Relaxed structures from a DFT study of the aqueous cleavage of the Si-Si bond of Si(SiH3)(OH)2-SiH3 (a cluster model of silicon) by F⁻; 3 further explicit waters

They can include metastable forms and fragments. Learned potentials proposed many of the starting structures.

The reactants' complex (1 F, 14 H, 5 O and 3 Si atoms, charge -1, singlet), relaxed in B3LYP-D4 in a continuum of water:
23
pbc="F F F"
O 1.117 -0.103 1.299
Si 1.218 -0.428 -0.319
O 0.665 0.804 -1.26
Si 3.511 -0.66 -0.793
Si 0.065 -2.432 -0.813
F -1.743 1.547 -1.116
O -1.325 3.081 0.956
O -1.251 0.641 2.303
O -3.079 -0.122 0.358
H 0.224 0.12 1.691
H -0.311 1.076 -1.221
H 4.255 0.597 -0.501
H 4.111 -1.752 0.021
H 3.718 -0.996 -2.228
H -1.384 -2.375 -0.472
H 0.171 -2.758 -2.263
H 0.654 -3.572 -0.054
H -0.457 3.495 0.84
H -1.478 2.559 0.12
H -1.933 0.236 1.716
H -1.231 1.575 1.987
H -2.594 0.483 -0.272
H -2.919 -1.016 0.022

The products' complex (1 F, 14 H, 5 O and 3 Si atoms, charge -1, singlet), relaxed in B3LYP-D4 in a continuum of water:
23
pbc="F F F"
O 1.134 0.466 -0.568
Si -0.108 1.229 -1.184
O -1.295 0.277 -1.816
Si -1.115 2.789 0.252
Si -0.74 -1.287 2.059
F 0.378 2.15 -2.47
O -0.766 -2.373 -2.078
O 2.386 1.435 1.554
O 1.724 -2.016 -1.079
H -1.634 -0.885 0.95
H -1.118 -0.695 -1.931
H -1.612 2.141 1.496
H -2.277 3.468 -0.39
H -0.151 3.85 0.655
H -1.543 -1.958 3.113
H 0.289 -2.232 1.563
H -0.084 -0.092 2.64
H 0.171 -2.359 -1.745
H -0.701 -2.636 -3.008
H 1.902 1.069 0.756
H 1.842 1.167 2.309
H 1.519 -1.048 -0.856
H 1.799 -2.461 -0.222

An intermediate (1 F, 14 H, 5 O and 3 Si atoms, charge -1, singlet), relaxed in B3LYP-D4 in a continuum of water:
23
pbc="F F F"
O 0.376 0.016 -2.136
Si -0.651 -0.161 -0.785
O 0.405 0.92 0.196
Si -2.555 1.23 -0.677
Si -0.345 -1.958 0.711
F -1.668 -1.314 -1.74
O -0.516 1.324 2.751
O 3.005 -0.861 -1.661
O 2.898 0.179 0.965
H 0.041 -0.461 -2.911
H 0.53 1.806 -0.181
H -2.284 2.614 -0.182
H -3.576 0.654 0.249
H -3.232 1.374 -2
H 0.185 -3.153 -0.009
H 0.574 -1.713 1.86
H -1.651 -2.379 1.3
H -1.314 1.864 2.657
H -0.189 1.199 1.826
H 2.098 -0.561 -1.89
H 3.103 -0.571 -0.728
H 1.97 0.448 0.734
H 2.796 -0.497 1.651

An intermediate (1 F, 14 H, 5 O and 3 Si atoms, charge -1, singlet), relaxed in B3LYP-D4 in a continuum of water:
23
pbc="F F F"
O 0.242 -2.52 -0.517
Si 1.206 -1.577 0.402
O 0.377 -0.758 1.547
Si 2.589 -0.178 -0.867
Si 0.397 2.423 1.118
F 2.118 -2.668 1.195
O -1.239 -1.198 -2.286
O -2.366 0.676 -0.674
O -2.384 -0.973 1.535
H -0.327 -2.059 -1.201
H 0.427 0.284 1.49
H 3.38 -0.998 -1.824
H 1.752 0.773 -1.643
H 3.527 0.585 -0.006
H -0.096 3.44 2.14
H -0.583 2.792 0.001
H 1.584 3.214 0.589
H -1.641 -0.458 -1.757
H -0.666 -0.763 -2.936
H -1.717 1.367 -0.444
H -2.446 0.13 0.147
H -1.404 -0.958 1.643
H -2.732 -0.576 2.348
